Relaxed surfaces of ReMg2Ti5N8 (Immm)

Miller indices refer to the conventional cell with roughly a = 6.1 Å, b = 6.0 Å, c = 8.5 Å. A slab's termination, or an adsorbate's site, needn't be the most stable one. Unless it was free, the lattice is the bulk crystal's, which may come from another functional.

A (110) slab (4 Mg, 16 N, 2 Re and 10 Ti atoms), relaxed in RPBE with the first 16 atoms held:
32
Lattice="6.0614 0 0 0.0224 6.0613 0 0 0 21.1687" pbc="T T F"
N 1.414 1.409 9.525
N 4.441 1.419 9.501
Mg 2.938 2.927 9.501
Ti 5.969 2.927 9.501
N 1.436 4.435 9.501
N 4.462 4.446 9.476
Ti 2.949 5.958 9.501
Re 5.98 5.958 9.501
Ti 1.391 1.386 11.647
Ti 4.422 1.386 11.647
N 5.959 2.885 11.647
Ti 1.402 4.417 11.647
Mg 4.433 4.417 11.647
N 2.907 5.948 11.647
N 5.972 5.95 11.643
N 2.895 2.884 11.651
N 5.994 5.971 7.238
Mg 1.492 1.487 7.295
N 3.025 3.014 7.261
N 5.961 2.991 7.388
N 3.013 5.95 7.388
Ti 4.539 1.366 7.514
Ti 4.43 4.413 7.479
Ti 1.382 4.534 7.514
Re 2.897 2.886 13.622
Ti 5.96 2.851 13.67
Ti 2.873 5.949 13.67
N 4.408 1.381 13.827
N 1.398 4.403 13.827
N 1.397 1.392 13.876
N 4.338 4.322 13.916
Mg 5.908 5.887 13.856

A (110) slab (4 Mg, 16 N, 2 Re and 10 Ti atoms), relaxed in RPBE with the first 16 atoms held:
32
Lattice="6.0614 0 0 0.0224 6.0613 0 0 0 21.1687" pbc="T T F"
N 1.397 1.392 6.043
N 4.338 4.322 6.002
N 4.408 1.381 6.091
N 1.398 4.403 6.091
Mg 5.908 5.887 6.062
Ti 5.96 2.851 6.249
Ti 2.873 5.949 6.249
Re 2.897 2.886 6.297
Ti 1.391 1.386 8.271
Ti 4.422 1.386 8.271
N 2.895 2.884 8.267
N 5.959 2.885 8.271
Ti 1.402 4.417 8.271
Mg 4.433 4.417 8.271
N 2.907 5.948 8.271
N 5.972 5.95 8.275
N 4.427 1.392 10.427
N 1.475 1.469 10.422
Ti 6.027 2.787 10.374
Mg 2.967 2.956 10.447
N 1.408 4.422 10.427
Ti 2.809 6.017 10.374
N 4.496 4.479 10.465
Re 6.036 6.014 10.493
Ti 4.535 1.37 12.41
Ti 4.446 4.43 12.409
Ti 1.387 4.53 12.41
N 5.972 2.987 12.528
N 3.009 5.961 12.528
Mg 1.504 1.498 12.686
N 3.038 3.027 12.663
N 5.994 5.972 12.713

A (110) slab with CO added as an adsorbate (1 C, 4 Mg, 16 N, 1 O, 2 Re and 10 Ti atoms), relaxed in RPBE with the first 16 atoms held:
34
Lattice="6.0614 0 0 0.0224 6.0613 0 0 0 21.1687" pbc="T T F"
Mg 1.492 1.487 6.045
N 3.025 3.014 6.011
N 5.994 5.971 5.988
N 5.961 2.991 6.138
N 3.013 5.95 6.138
Ti 4.43 4.413 6.229
Ti 4.539 1.366 6.264
Ti 1.382 4.534 6.264
N 4.462 4.446 8.226
N 1.414 1.409 8.275
N 4.441 1.419 8.251
Mg 2.938 2.927 8.251
Ti 5.969 2.927 8.251
N 1.436 4.435 8.251
Ti 2.949 5.958 8.251
Re 5.98 5.958 8.251
Ti 1.363 1.358 10.4
Ti 4.391 1.422 10.428
N 2.89 2.88 10.409
N 5.955 2.897 10.438
Ti 1.438 4.386 10.428
Mg 4.444 4.428 10.424
N 2.919 5.944 10.438
N 5.981 5.96 10.397
N 1.393 1.388 12.499
N 4.421 1.383 12.52
Ti 5.911 2.91 12.456
N 1.398 4.416 12.52
Ti 2.932 5.899 12.456
N 4.417 4.401 12.594
Mg 5.943 5.922 12.649
Re 2.897 2.887 12.757
C 2.882 2.873 14.642
O 2.869 2.859 15.823

A (110) slab (4 Mg, 16 N, 2 Re and 10 Ti atoms), relaxed in RPBE with the first 16 atoms held:
32
Lattice="6.0614 0 0 0.0224 6.0613 0 0 0 21.1687" pbc="T T F"
Mg 1.492 1.487 6.045
N 3.025 3.014 6.011
N 5.994 5.971 5.988
N 5.961 2.991 6.138
N 3.013 5.95 6.138
Ti 4.43 4.413 6.229
Ti 4.539 1.366 6.264
Ti 1.382 4.534 6.264
N 4.462 4.446 8.226
N 1.414 1.409 8.275
N 4.441 1.419 8.251
Mg 2.938 2.927 8.251
Ti 5.969 2.927 8.251
N 1.436 4.435 8.251
Ti 2.949 5.958 8.251
Re 5.98 5.958 8.251
Ti 1.327 1.322 10.336
N 2.888 2.877 10.36
N 5.941 2.888 10.441
Mg 4.465 4.448 10.394
N 2.909 5.93 10.441
N 5.961 5.94 10.42
Ti 4.385 1.405 10.48
Ti 1.422 4.38 10.48
Re 2.903 2.893 12.348
Ti 5.956 2.848 12.445
Ti 2.869 5.945 12.445
N 1.415 1.41 12.634
N 4.41 1.374 12.612
N 1.389 4.405 12.612
Mg 5.909 5.888 12.637
N 4.327 4.312 12.702
